Relaxed structures: amorphous Si50Ca29B21 oxynitride with 13% N

A learned potential made each cell by melting and quenching, and DFT then relaxed it at 0 K.

A cell of the glass, with its volume free (B8Ca12N8O52Si20), relaxed in r2SCAN+rVV10:
100
Lattice="11.0217 0 0 0 11.0217 0 0 0 11.0217" pbc="T T T"
N 5.188 6.013 0.022
Si 3.644 6.726 0.061
O 6.391 0.955 0.162
O 7.99 2.768 0.312
O 0.552 8.812 0.26
B 4.438 9.462 0.459
B 6.861 2.19 0.649
O 3.651 8.254 0.621
Si 6.596 6.811 0.748
O 8.74 9.875 0.697
O 7.976 5.952 0.767
O 1.507 0.148 0.944
O 10.182 1.252 0.907
O 3.642 1.76 0.915
Si 4.484 3.07 0.909
Si 0.769 1.624 1.022
O 2.557 5.974 1.007
Si 9.378 0.001 1.568
O 6.001 2.885 1.579
Si 0.897 9.706 1.555
O 4.693 10.028 1.65
Ca 6.838 9.609 1.78
O 3.791 4.185 1.902
B 2.659 5.005 1.97
Ca 8.203 4.269 2.234
N 6.109 7.411 2.26
O 1.154 2.369 2.383
O 10.561 10.237 2.415
O 8.182 0.584 2.551
O 1.846 9.227 2.742
Ca 3.466 0.496 2.782
N 1.702 4.905 3.05
O 10.108 3.883 3.131
Ca 3.877 8.251 3.127
Si 0.608 3.602 3.37
B 6.394 6.916 3.553
N 6.99 5.654 3.926
Ca 4.798 4.267 3.996
O 3.47 6.191 3.995
Si 7.671 0.519 4.133
B 2.166 5.832 4.079
O 7.205 9.952 4.245
O 1.856 0.57 4.337
O 4.583 10.092 4.482
Ca 0.292 10.169 4.541
O 6.522 1.493 4.597
O 5.898 7.745 4.642
O 3.702 2.377 4.662
O 9.089 0.692 4.937
O 1.042 3.06 4.881
Si 2.2 1.932 5.089
O 1.325 6.313 5.064
Si 5.88 9.316 5.096
Si 7.179 5.434 5.569
O 8.083 4.122 5.904
O 0.049 8.53 5.976
Ca 4.937 0.902 6.098
O 5.63 5.037 6.068
Si 0.506 7.019 6.236
Si 9.249 0.958 6.549
O 10.861 0.504 6.615
O 10.24 6.096 6.571
O 2.335 1.48 6.689
O 7.648 6.565 6.704
O 5.889 9.55 6.677
B 8.578 3.643 7.109
O 8.504 10.636 7.226
O 3.448 5.71 7.335
N 8.798 2.295 7.387
Si 4.81 4.881 7.425
Si 1.098 0.93 7.601
O 4.564 3.284 7.601
Si 9.003 6.2 7.608
O 1.324 7.124 7.687
Ca 10.487 9.379 7.98
O 8.807 4.636 8.138
O 0.503 2.198 8.439
Si 2.252 5.991 8.44
O 1.396 10.589 8.38
Ca 6.452 8.281 8.518
B 8.327 10.828 8.622
O 5.655 5.396 8.737
O 9.138 7.421 8.668
O 5.24 1.215 8.81
Si 4.366 2.56 9.05
N 1.572 4.684 9.102
O 7.08 10.479 9.112
O 9.412 0.096 9.323
O 2.842 2.153 9.284
Si 1.512 3.102 9.398
O 3.001 6.961 9.587
Ca 9.483 2.377 9.708
Ca 2.368 9.319 9.823
Si 5.802 0.117 9.907
B 5.291 4.986 10.035
N 4.703 9.904 10.168
N 4.838 3.644 10.297
O 6.945 8.083 10.803
O 0.848 2.715 10.851
Ca 9.276 7.778 10.971

A cell of the glass, with its volume free (B8Ca11N8O51Si20), relaxed in r2SCAN+rVV10:
98
Lattice="10.7745 0 0 0 10.7745 0 0 0 10.7745" pbc="T T T"
Ca 7.405 0.448 0.241
O 9.062 5.66 0.157
Ca 9.904 7.612 0.22
Si 1.727 8.816 0.315
Si 4.106 10.298 0.441
B 1.661 0.874 0.547
O 3.097 0.839 0.701
O 3.289 8.922 0.691
O 1.308 5.138 0.763
O 8.689 9.496 0.801
O 0.856 1.872 0.923
O 3.409 3.743 1.252
Si 4.989 6.216 1.426
N 5.438 10.4 1.41
Ca 4.942 2.262 1.501
O 0.861 8.256 1.51
O 5.746 7.626 1.726
Si 2.456 4.892 1.86
O 6.023 4.984 1.885
O 7.707 1.862 2.059
O 3.518 6.167 2.072
Si 8.703 9.25 2.351
Si 5.718 9.116 2.464
O 9.221 7.687 2.557
Ca 10.153 1.595 2.818
O 7.236 9.34 3.122
O 9.723 10.176 3.166
Si 6.754 5.084 3.334
O 1.878 4.756 3.424
O 8.159 5.809 3.393
Si 7.251 2.033 3.587
O 10.063 3.728 3.621
B 8.803 6.974 3.699
O 4.696 8.96 3.723
O 5.714 1.503 3.791
Ca 0.533 8.592 3.836
O 7.046 3.641 3.997
O 3.551 1.971 4.239
O 1.235 2.321 4.211
O 5.657 5.938 4.167
Si 0.724 3.939 4.297
O 2.598 7.959 4.381
B 3.9 8.185 4.521
O 8.338 1.481 4.612
B 2.345 1.798 4.817
B 4.834 1.88 4.837
N 9.088 7.491 4.966
Ca 8.674 10.061 5.213
O 0.173 10.187 5.533
Ca 2.56 5.985 5.596
Ca 8.942 3.494 5.657
N 0.72 4.606 5.824
Si 5.503 6.202 5.761
N 4.513 7.589 5.82
O 2.163 1.07 5.973
N 5.117 2.161 6.162
O 4.583 4.914 6.236
O 6.979 6.206 6.389
Si 8.502 6.846 6.408
Si 0.61 0.615 6.486
N 10.297 1.874 6.753
B 4.146 8.496 6.898
Si 4.731 3.482 7.114
O 9.319 5.565 7.051
Si 0.194 5.291 7.27
O 0.8 6.884 7.301
O 5.052 9.499 7.278
O 8.405 8.095 7.427
O 8.634 10.677 7.393
O 2.893 8.58 7.469
Ca 3.628 0.834 7.747
Si 9.187 1.397 7.867
O 1.07 0.064 8.025
O 7.92 2.373 8.056
O 3.488 3.071 8.072
O 5.923 3.972 8.146
O 3.03 6.11 8.237
Si 2.068 7.36 8.257
Si 8.439 9.376 8.391
O 0.464 4.579 8.685
Si 5.593 9.295 8.85
Si 6.83 3.054 9.106
O 5.278 7.708 9.057
O 9.912 9.277 9.161
N 7.106 9.702 9.273
O 9.807 1.082 9.407
Si 0.128 10.592 9.351
O 4.461 10.277 9.595
Ca 2.776 4.495 9.675
O 1.514 7.912 9.706
O 7.096 6.327 9.753
B 5.776 6.652 9.764
O 7.807 4.005 9.997
O 6.056 2.067 10.093
B 7.96 5.351 10.261
O 4.877 5.98 10.582
Ca 10.447 3.882 10.677
N 1.155 10.416 10.666

A cell of the glass, with its volume free (B9Ca11N7O52Si19), relaxed in r2SCAN+rVV10:
98
Lattice="10.8476 0 0 0 10.8476 0 0 0 10.8476" pbc="T T T"
O 8.363 1.444 0.124
Ca 4.258 4.229 0.103
O 8.399 4.191 0.311
O 0.142 5.218 0.353
N 0.49 7.85 0.377
O 5.759 8.305 0.445
Si 9.195 2.791 0.462
O 8.902 7.07 0.873
B 5.453 9.686 0.851
O 6.742 10.368 0.866
O 0.329 10.606 0.931
Si 10.4 6.536 1.1
Si 0.799 9.148 1.418
O 2.44 9.252 1.546
O 9.717 2.586 1.989
O 4.361 3.285 2.122
Ca 7.404 8.24 2.229
O 4.949 9.622 2.231
O 3.147 0.759 2.253
Si 3.444 10.018 2.601
O 10.825 6.359 2.651
Si 3.379 2.278 2.865
O 0.195 8.909 2.928
Ca 10.47 0.383 3.046
O 1.88 2.927 2.971
O 5.812 6.636 3.079
O 8.428 10.183 3.108
O 7.83 4.041 3.332
Si 9.064 3.111 3.45
Ca 5.759 4.347 3.657
Si 0.225 7.469 3.816
O 6.236 0.695 4.072
O 3 9.661 4.122
Si 7.815 0.318 4.193
O 8.759 1.655 4.182
O 10.398 3.666 4.21
O 1.792 7.321 4.308
O 3.991 2.063 4.378
Si 1 2.932 4.356
Si 5.694 7.153 4.567
O 0.866 1.397 4.805
O 6.782 8.385 4.756
O 10.079 7.37 5.018
Si 2.789 8.331 5.124
Si 5.261 1.41 5.175
O 4.265 7.612 5.191
O 1.751 3.927 5.385
O 6.216 5.936 5.545
O 8.037 10.489 5.707
O 4.331 4.616 5.764
O 6.062 2.442 6.048
O 4.497 0.24 6.055
Si 7.243 9.159 6.108
B 5.385 5.266 6.447
Ca 2.043 0.548 6.548
Si 2.883 4.303 6.473
Ca 0.09 5.938 6.558
N 2.303 8.732 6.668
O 2.347 5.61 7.177
N 5.906 9.455 7.186
B 4.849 10.389 7.188
O 7.731 8.123 7.324
O 3.029 2.978 7.436
O 0.315 10.308 7.517
Si 0.969 8.866 7.714
N 5.614 5.249 7.814
O 10.725 7.71 7.981
B 6.473 8.402 7.99
Ca 6.711 2.965 8.073
O 8.949 2.783 8.222
Ca 3.524 7.093 8.24
O 4.142 10.738 8.313
N 10.605 4.664 8.526
B 6.345 6.047 8.689
Ca 10.037 0.783 8.841
O 1.464 1.445 8.818
B 9.91 3.495 8.863
Si 2.587 2.586 8.984
N 5.997 7.509 8.962
O 1.77 8.817 9.324
O 6.389 0.819 9.417
Ca 8.929 7.762 9.427
O 7.438 5.642 9.497
O 1.674 6.469 9.594
O 8.496 10.029 9.645
Si 4.781 0.661 9.651
Si 0.858 5.018 9.737
O 2.143 3.965 9.805
N 3.856 2.006 9.916
B 1.289 7.707 10.05
O 10.338 2.805 10.151
O 6.275 3.721 10.237
B 7.341 4.5 10.339
B 5.328 7.45 10.325
O 4.432 6.471 10.434
Si 7.531 0.158 10.466
Ca 2.217 0.13 10.593
O 4.51 10.369 10.799

A cell of the glass, with its volume free (B8Ca12N8O52Si20), relaxed in r2SCAN+rVV10:
100
Lattice="10.985 0 0 0 10.985 0 0 0 10.985" pbc="T T T"
O 6.279 8.607 0.079
O 5.008 10.881 0.269
O 8.332 1.512 0.44
O 9.618 4.489 0.45
O 1.12 6.079 0.414
O 3.173 1.354 0.932
Ca 7.414 3.778 0.912
O 1.474 3.167 1.069
Si 2.62 5.987 1.088
B 3.95 0.176 1.248
N 5.737 5.98 1.159
O 2.979 7.531 1.336
Si 6.118 7.569 1.45
N 2.985 9.966 1.365
Si 1.958 1.932 1.94
O 7.744 7.675 1.924
Ca 0.227 4.659 2.041
Si 3.6 8.674 2.334
O 0.85 0.882 2.418
Ca 9.569 1.337 2.407
Ca 0.666 9.747 2.43
O 2.582 5.254 2.484
O 9.252 9.988 2.518
O 4.59 0.388 2.617
N 5.205 8.389 2.617
O 8.181 5.464 2.767
B 8.431 6.827 2.803
Ca 6.705 10.312 2.835
O 2.86 2.337 3.284
O 7.407 1.393 3.448
O 6.46 3.854 3.445
O 10.225 3.23 3.46
Ca 4.514 5.466 3.596
O 2.569 8.799 3.637
N 9.402 7.437 3.698
Si 3.814 1.158 3.838
B 7.499 4.895 3.947
Si 9.155 9.186 3.949
B 9.818 4.223 4.247
Si 6.523 2.417 4.267
O 10.638 5.384 4.316
O 6.749 5.976 4.582
B 10.288 6.707 4.61
O 10.602 9.601 4.642
O 2.968 0.125 4.729
O 5.005 1.88 4.697
O 7.802 9.513 4.733
N 8.509 4.254 4.872
Si 2.761 9.523 5.111
O 3.566 6.978 5.356
O 10.928 7.27 5.686
B 4.484 7.834 5.811
O 4.284 9.22 5.772
O 6.962 2.695 5.852
B 8.177 3.4 5.937
O 4.886 4.795 5.877
Si 6.07 5.855 6.063
Si 0.059 8.945 6.146
N 1.707 9.221 6.341
O 5.676 7.428 6.402
Ca 2.054 6.118 6.929
Ca 4.815 2.951 6.988
O 8.948 3.112 6.99
O 0.512 2.899 7.197
Ca 7.445 9.361 7.163
O 3.039 1.481 7.3
O 7.039 5.419 7.293
N 9.849 9.303 7.26
Si 1.998 2.598 7.826
Ca 3.351 10.244 7.852
Si 10.131 3.216 8.048
O 2.85 3.96 7.973
B 9.933 10.311 8.242
O 0.168 0.103 8.303
O 7.584 7.681 8.648
O 10.301 4.695 8.731
Si 7.008 6.214 8.732
O 5.616 10.048 8.722
O 1.489 6.988 8.821
N 8.87 10.619 9.214
O 9.659 2.282 9.257
O 5.497 6.093 9.329
O 1.543 2.095 9.358
Si 0.85 0.645 9.649
O 7.927 5.321 9.764
O 2.153 10.676 9.878
O 3.78 8.816 10.01
Si 9.534 5.269 10.061
Si 9.214 0.996 10.183
O 10.078 6.861 10.172
Si 0.733 7.123 10.176
Si 5.251 9.629 10.217
Ca 8.543 8.651 10.381
Ca 3.214 3.123 10.517
O 5.449 3.742 10.622
Si 5.132 5.327 10.739
O 3.466 5.374 10.828
Si 2.488 9.385 10.837
O 10.761 0.626 10.861
O 1.017 8.613 10.886

A cell of the glass, with its volume free (B8Ca11N8O51Si20), relaxed in r2SCAN+rVV10:
98
Lattice="10.7963 0 0 0 10.7963 0 0 0 10.7963" pbc="T T T"
N 4.387 8.396 0.023
O 7.605 5.004 0.201
O 2.977 10.339 0.221
O 8.017 1.458 0.331
O 3.779 6.118 0.475
O 4.782 3.749 0.716
O 10.609 4.637 0.687
O 9.832 7.529 0.766
N 8.296 9.685 1.072
B 7.886 5.826 1.218
O 7.393 7.12 1.267
Ca 6.919 3.28 1.546
Si 3.859 4.88 1.469
Si 8.282 0.421 1.638
O 2.382 4.248 1.651
Si 8.647 8.162 1.663
O 9.709 1.092 2.13
Si 10.32 5.108 2.196
O 1.332 1.868 2.324
O 8.657 5.28 2.29
Ca 3.232 9.305 2.385
O 0.768 10.022 2.485
O 7.136 1.03 2.656
Si 1.649 3.38 2.839
O 4.731 5.165 2.823
Si 0.34 0.693 2.907
O 0.269 6.381 2.894
O 0.132 3.914 3.15
O 8.709 8.137 3.284
O 5.044 8.479 3.417
O 5.704 2.888 3.573
O 2.998 0.244 3.833
O 2.259 7.849 3.897
O 2.787 3.555 3.956
Si 6.479 1.474 4.125
Si 5.27 4.384 4.154
Si 1.014 6.933 4.22
O 0.087 0.77 4.587
O 6.659 5.096 4.607
B 5.177 8.149 4.613
Si 9.109 7.665 4.746
N 5.597 0.392 4.974
O 7.74 2.106 4.96
O 10.687 7.982 4.962
Ca 1.494 9.648 4.994
Si 3.943 0.599 5.068
O 8.941 6.092 5.09
O 1.27 5.838 5.378
O 4.389 4.413 5.497
O 1.305 2.817 5.615
Si 2.913 3.393 5.618
Si 7.732 5.286 5.8
O 8.172 8.49 5.809
O 3.715 2.004 5.919
N 5.361 7.762 5.883
Si 0.468 1.561 6.052
O 3.374 10.355 6.237
B 7.597 2.481 6.298
N 8.044 3.866 6.657
Si 6.819 7.935 6.669
O 9.931 2.119 6.836
Si 1.243 5.329 6.938
O 2.548 4.333 6.968
O 7.201 6.317 7.04
N 1.09 0.451 7.185
O 7.158 1.623 7.231
Ca 8.527 10.584 7.152
O 1.923 8.994 7.338
B 2.407 10.401 7.334
Ca 5.369 0.191 7.536
Ca 4.262 5.868 7.452
Si 9.55 3.594 7.563
N 10.611 4.861 7.584
O 1.959 6.513 7.918
O 6.84 9.006 7.87
B 0.361 0.468 8.549
Si 1.402 7.972 8.458
O 3.212 10.776 8.503
O 9.927 10.718 8.742
O 4.749 4.017 8.755
O 10.659 7.884 8.834
Ca 6.958 4.566 8.905
O 9.064 3.428 9.103
O 5.388 6.623 9.479
O 6.52 0.174 9.648
N 0.995 0.942 9.76
Ca 10.076 5.919 9.764
Si 2.627 0.68 9.87
O 2.083 8.457 9.883
Si 4.701 3.071 10.01
O 3.585 1.951 10.143
O 6.264 2.498 10.097
B 6.936 1.28 10.2
Ca 6.595 8.761 10.192
B 4.547 7.003 10.482
B 3.224 9.03 10.486
Ca 10.295 2.479 10.739
Ca 10.688 9.463 10.68

A cell of the glass, with its volume free (B9Ca11N7O52Si19), relaxed in r2SCAN+rVV10:
98
Lattice="10.9678 0 0 0 10.9678 0 0 0 10.9678" pbc="T T T"
O 1.607 8.618 0.039
B 1.103 7.347 0.228
Si 7.646 2.633 0.315
O 7.186 1.083 0.416
Ca 10.83 4.822 0.42
Si 2.286 9.994 0.478
Si 1.501 1.772 0.615
B 5.16 7.393 0.829
Si 9.4 7.444 0.804
O 8.826 8.887 0.778
N 6.504 7.113 0.993
Ca 5.027 1.187 1.055
O 9.132 2.87 1.087
O 0.019 7.222 1.126
O 9.757 0.269 1.173
O 2.949 2.156 1.15
O 6.64 3.638 1.194
B 7.283 6.394 1.844
Si 9.9 1.619 1.91
O 8.69 6.397 1.874
O 4.23 7.611 1.851
O 0.554 1.958 1.971
O 2.505 10.181 2.068
Ca 7.238 9.549 2.223
O 5.132 10.338 2.315
O 0.718 4.682 2.512
Si 6.299 3.769 2.773
O 6.799 5.573 2.969
O 6.03 2.011 3.057
O 4.713 4.106 3.086
Si 3.761 10.344 3.137
O 2.19 6.974 3.261
Ca 2.261 2.475 3.424
Si 3.725 7.513 3.37
O 9.468 1.649 3.503
Si 1.375 5.615 3.592
O 8.624 10.354 3.769
O 3.56 0.712 4.001
O 7.405 3.435 4.005
O 6.96 8.109 3.97
O 3.628 8.984 4.102
B 9.191 0.488 4.223
B 6.87 2.114 4.154
O 2.57 4.689 4.326
Si 6.441 6.649 4.34
Si 4.187 4.863 4.433
N 4.681 6.491 4.384
Ca 9.056 4.705 4.823
O 0.273 6.002 4.765
O 6.987 1.338 5.218
O 1.004 0.626 5.436
O 9.655 0.446 5.58
N 7.272 5.983 5.622
Ca 8.509 9.05 5.574
O 4.757 3.97 5.659
B 10.912 10.752 5.756
Ca 4.827 1.263 5.938
O 2.604 2.236 5.977
B 2.212 0.858 6.06
O 0.002 9.477 6.103
O 0.942 4.203 6.417
Si 0.675 5.801 6.374
Ca 2.307 8.874 6.493
O 3.028 0.015 6.672
O 8.863 3.724 6.826
O 1.84 6.722 6.901
O 10.21 5.975 7.113
Ca 8.268 1.556 7.178
Si 2.033 3.261 7.176
Si 6.8 6.3 7.187
Si 4.767 4.091 7.339
O 6.463 7.93 7.25
O 7.703 10.264 7.514
O 5.392 5.586 7.682
N 5.785 2.788 7.767
Si 9.276 4.836 7.899
O 1.075 2.273 8.044
N 3.225 4.088 7.955
Si 6.973 9.075 8.281
N 8.019 5.949 8.376
O 3.455 8.543 8.421
B 6.579 3.008 8.827
Ca 3.074 6.302 8.867
O 9.779 1.385 9.013
O 10.244 4.107 9.041
Si 10.858 2.542 9.113
O 8.097 8.301 9.2
B 8.421 6.953 9.317
O 5.802 9.628 9.253
N 7.537 3.161 9.701
Si 4.35 8.975 9.655
O 9.297 6.614 10.327
Ca 8.898 10.65 10.313
O 0.718 2.764 10.539
O 1.511 6.262 10.539
O 4.594 7.584 10.505
O 3.739 10.117 10.677
O 1.415 0.292 10.917
